Relaxed structures from a DFT study of a free-standing 1.85 nm diameter [100] nanowire of IrAl (Pm-3m); 60 atoms per repeat

They can include metastable forms, forms that only their symmetry keeps from distorting, and reference structures, such as a clean host or a free molecule. Many lattices were held, and may come from another functional.

A wire (30 Al and 30 Ir atoms), relaxed in PBEsol:
60
Lattice="2.994 0 0 0 29.2 0 0 -14.6 25.2879" pbc="T F F"
Al 1.497 5.601 3.899
Al 1.497 8.999 3.899
Ir 0 7.3 5.074
Ir 0 4.253 5.329
Ir 0 10.347 5.329
Al 1.497 2.612 6.57
Al 1.497 11.988 6.57
Al 1.497 5.781 6.669
Al 1.497 8.819 6.669
Ir 0 7.3 8.136
Ir 0 1.402 8.228
Ir 0 4.337 8.203
Ir 0 10.263 8.203
Ir 0 13.198 8.228
Al 1.497 -0.199 9.518
Al 1.497 14.799 9.518
Al 1.497 5.8 9.642
Al 1.497 8.8 9.642
Al 1.497 2.812 9.653
Al 1.497 11.788 9.653
Ir 0 -1.404 11.065
Ir 0 7.3 11.144
Ir 0 16.004 11.065
Ir 0 1.397 11.171
Ir 0 4.336 11.159
Ir 0 10.264 11.159
Ir 0 13.203 11.171
Al 1.497 -0.205 12.644
Al 1.497 2.814 12.644
Al 1.497 5.811 12.644
Al 1.497 8.789 12.644
Al 1.497 11.786 12.644
Al 1.497 14.805 12.644
Ir 0 1.397 14.117
Ir 0 4.336 14.129
Ir 0 7.3 14.144
Ir 0 10.264 14.129
Ir 0 13.203 14.117
Ir 0 -1.404 14.222
Ir 0 16.004 14.222
Al 1.497 2.812 15.635
Al 1.497 5.8 15.646
Al 1.497 8.8 15.646
Al 1.497 11.788 15.635
Al 1.497 -0.199 15.77
Al 1.497 14.799 15.77
Ir 0 1.402 17.06
Ir 0 4.337 17.085
Ir 0 10.263 17.085
Ir 0 13.198 17.06
Ir 0 7.3 17.152
Al 1.497 5.781 18.619
Al 1.497 8.819 18.619
Al 1.497 2.612 18.717
Al 1.497 11.988 18.717
Ir 0 4.253 19.958
Ir 0 10.347 19.958
Ir 0 7.3 20.214
Al 1.497 5.601 21.389
Al 1.497 8.999 21.389

A wire (30 Al and 30 Ir atoms), relaxed in r2SCAN:
60
Lattice="2.994 0 0 0 29.2 0 0 -14.6 25.2879" pbc="T F F"
Al 1.497 5.603 3.895
Al 1.497 8.997 3.895
Ir 0 7.3 5.066
Ir 0 4.252 5.317
Ir 0 10.348 5.317
Al 1.497 2.623 6.572
Al 1.497 11.977 6.572
Al 1.497 5.776 6.661
Al 1.497 8.824 6.661
Ir 0 7.3 8.13
Ir 0 1.393 8.216
Ir 0 4.335 8.201
Ir 0 10.265 8.201
Ir 0 13.207 8.216
Al 1.497 -0.186 9.533
Al 1.497 14.786 9.533
Al 1.497 2.8 9.645
Al 1.497 5.799 9.641
Al 1.497 8.801 9.641
Al 1.497 11.8 9.645
Ir 0 -1.418 11.051
Ir 0 7.3 11.143
Ir 0 16.018 11.051
Ir 0 1.387 11.174
Ir 0 4.33 11.157
Ir 0 10.27 11.157
Ir 0 13.213 11.174
Al 1.497 -0.23 12.644
Al 1.497 2.812 12.644
Al 1.497 5.807 12.644
Al 1.497 8.793 12.644
Al 1.497 11.788 12.644
Al 1.497 14.83 12.644
Ir 0 1.387 14.114
Ir 0 4.33 14.131
Ir 0 7.3 14.145
Ir 0 10.27 14.131
Ir 0 13.213 14.114
Ir 0 -1.418 14.237
Ir 0 16.018 14.237
Al 1.497 2.8 15.642
Al 1.497 5.799 15.647
Al 1.497 8.801 15.647
Al 1.497 11.8 15.643
Al 1.497 -0.186 15.755
Al 1.497 14.786 15.755
Ir 0 1.393 17.072
Ir 0 4.335 17.087
Ir 0 10.265 17.087
Ir 0 13.207 17.072
Ir 0 7.3 17.158
Al 1.497 5.776 18.627
Al 1.497 8.824 18.627
Al 1.497 2.623 18.716
Al 1.497 11.977 18.716
Ir 0 4.252 19.971
Ir 0 10.348 19.971
Ir 0 7.3 20.222
Al 1.497 5.603 21.393
Al 1.497 8.997 21.393
